Relaxed crystal structures

Cs2NiGeO4 (Pca21), relaxed in r2SCAN+U:
{"group": "Pca2_1", "cell": {"a": 11.703, "b": 5.848, "c": 16.824}, "sites": [["Cs", "4a", 0.0108, 0.4965, 0.064], ["Cs", "4a", 0.2576, 0.562, 0.1866], ["Cs", "4a", 0.9908, -0.0028, 0.938], ["Cs", "4a", 0.7401, 0.9371, 0.8141], ["Ni", "4a", 0.0059, -0.0018, 0.1894], ["Ni", "4a", 0.7468, 0.4559, 0.9375], ["Ge", "4a", 0.2579, 0.0438, 0.065], ["Ge", "4a", 0.9996, 0.5036, 0.8133], ["O", "4a", 0.279, 0.3086, 0.0175], ["O", "4a", 0.3895, 0.9568, 0.1066], ["O", "4a", 0.1552, 0.0747, 0.1411], ["O", "4a", 0.981, 0.2167, 0.2765], ["O", "4a", 0.7164, 0.1669, 0.9955], ["O", "4a", 0.5968, 0.542, 0.8919], ["O", "4a", 0.8595, 0.465, 0.8504], ["O", "4a", 0.0248, 0.3059, 0.736]]}

CsTlNi2Mo3O12 (P213), relaxed in r2SCAN+U:
{"group": "P2_13", "cell": {"a": 10.699}, "sites": [["Cs", "4a", 0.709, 0.709, 0.709], ["Tl", "4a", 0.9293, 0.9293, 0.9293], ["Ni", "4a", 0.1353, 0.1353, 0.1353], ["Ni", "4a", 0.4126, 0.4126, 0.4126], ["Mo", "12b", 0.4457, 0.2216, 0.1304], ["O", "12b", 0.2882, 0.2366, 0.0812], ["O", "12b", 0.5375, 0.3008, 0.0176], ["O", "12b", 0.4896, 0.0642, 0.1458], ["O", "12b", 0.4756, 0.2942, 0.2762]]}

CsRbNi2Cr3O12 (P213), relaxed in r2SCAN+U:
{"group": "P2_13", "cell": {"a": 10.361}, "sites": [["Cs", "4a", 0.7054, 0.7054, 0.7054], ["Rb", "4a", 0.9296, 0.9296, 0.9296], ["Ni", "4a", 0.1434, 0.1434, 0.1434], ["Ni", "4a", 0.4142, 0.4142, 0.4142], ["Cr", "12b", 0.4541, 0.2273, 0.1275], ["O", "12b", 0.3021, 0.2395, 0.0847], ["O", "12b", 0.5417, 0.2947, 0.014], ["O", "12b", 0.4946, 0.0761, 0.1482], ["O", "12b", 0.48, 0.3065, 0.263]]}

Cs7TlNi8Cr12O48 (R3), relaxed in r2SCAN+U:
{"group": "R3", "cell": {"a": 14.715, "c": 17.984}, "sites": [["Cs", "3a", 0, 0, 0.7054], ["Cs", "9b", 0.696, 0.8925, 0.0976], ["Cs", "9b", 0.5476, 0.5934, 0.0237], ["Tl", "3a", 0, 0, 0.9275], ["Ni", "3a", 0, 0, 0.1424], ["Ni", "9b", 0.0709, 0.6415, 0.2855], ["Ni", "3a", 0, 0, 0.4132], ["Ni", "9b", 0.8909, 0.2819, 0.1956], ["Cr", "9b", 0.1849, 0.1432, 0.2684], ["Cr", "9b", 0.8953, 0.5212, 0.1495], ["Cr", "9b", 0.3304, 0.8414, 0.2153], ["Cr", "9b", 0.5864, 0.492, 0.3662], ["O", "9b", 0.0944, 0.1242, 0.2071], ["O", "9b", 0.0146, 0.5968, 0.1814], ["O", "9b", 0.4135, 0.8686, 0.284], ["O", "9b", 0.4748, 0.4096, 0.3263], ["O", "9b", 0.2585, 0.27, 0.2824], ["O", "9b", 0.8955, 0.5462, 0.0605], ["O", "9b", 0.2122, 0.7581, 0.2458], ["O", "9b", 0.6308, 0.4235, 0.4091], ["O", "9b", 0.2562, 0.0938, 0.2391], ["O", "9b", 0.81, 0.5413, 0.1945], ["O", "9b", 0.3608, 0.7914, 0.1449], ["O", "9b", 0.5698, 0.5675, 0.4248], ["O", "9b", 0.1298, 0.0877, 0.3482], ["O", "9b", 0.8616, 0.3966, 0.1587], ["O", "9b", 0.3316, 0.9491, 0.1881], ["O", "9b", 0.6737, 0.566, 0.3033]]}

Cs2Ni2W3O12 (P213), relaxed in r2SCAN:
{"group": "P2_13", "cell": {"a": 10.78}, "sites": [["Cs", "4a", 0.709, 0.709, 0.709], ["Cs", "4a", 0.9296, 0.9296, 0.9296], ["Ni", "4a", 0.1362, 0.1362, 0.1362], ["Ni", "4a", 0.4123, 0.4123, 0.4123], ["W", "12b", 0.446, 0.2221, 0.1266], ["O", "12b", 0.2877, 0.234, 0.0795], ["O", "12b", 0.5358, 0.2986, 0.0114], ["O", "12b", 0.495, 0.0663, 0.1452], ["O", "12b", 0.4728, 0.3021, 0.2687]]}

Cs2Ni2W3O12 (C2/m), relaxed in r2SCAN+U:
{"group": "C2/m", "cell": {"a": 20.08, "b": 3.858, "c": 15.582, "beta": 100.91}, "sites": [["Cs", "4i", 0.4668, 0, 0.6376], ["Cs", "4i", 0.4442, 0, 0.0862], ["Ni", "4i", 0.1944, 0, 0.0121], ["Ni", "4i", 0.2194, 0, 0.4232], ["W", "4i", 0.7616, 0, 0.1631], ["W", "4i", 0.126, 0, 0.1866], ["W", "4i", 0.8423, 0, 0.4159], ["O", "4i", 0.715, 0, 0.0356], ["O", "4i", 0.2409, 0, 0.1549], ["O", "4i", 0.6536, 0, 0.1797], ["O", "4i", 0.3263, 0, 0.4035], ["O", "4i", 0.7456, 0, 0.4342], ["O", "4i", 0.1108, 0, 0.0634], ["O", "4i", 0.8396, 0, 0.1251], ["O", "4i", 0.0416, 0, 0.2003], ["O", "4i", 0.1697, 0, 0.2982], ["O", "4i", 0.7911, 0, 0.2763], ["O", "4i", 0.9182, 0, 0.3741], ["O", "4i", 0.1265, 0, 0.4692]]}

Cs2Ni2W3O12 (C2/c), relaxed in r2SCAN+U:
{"group": "C2/c", "cell": {"a": 17.059, "b": 9.598, "c": 10.163, "beta": 125.71}, "sites": [["Cs", "4c", 0.25, 0.25, 0], ["Cs", "4e", 0, 0.6165, 0.25], ["Ni", "8f", 0.8904, 0.7395, 0.4448], ["W", "4e", 0, 0.9882, 0.25], ["W", "8f", 0.146, 0.6219, 0.7483], ["O", "8f", 0.9167, 0.9081, 0.5782], ["O", "8f", 0.037, 0.6939, 0.5779], ["O", "8f", 0.8591, 0.6252, 0.582], ["O", "8f", 0.933, 0.876, 0.2913], ["O", "8f", 0.8531, 0.5572, 0.2996], ["O", "8f", 0.7494, 0.7919, 0.2853]]}
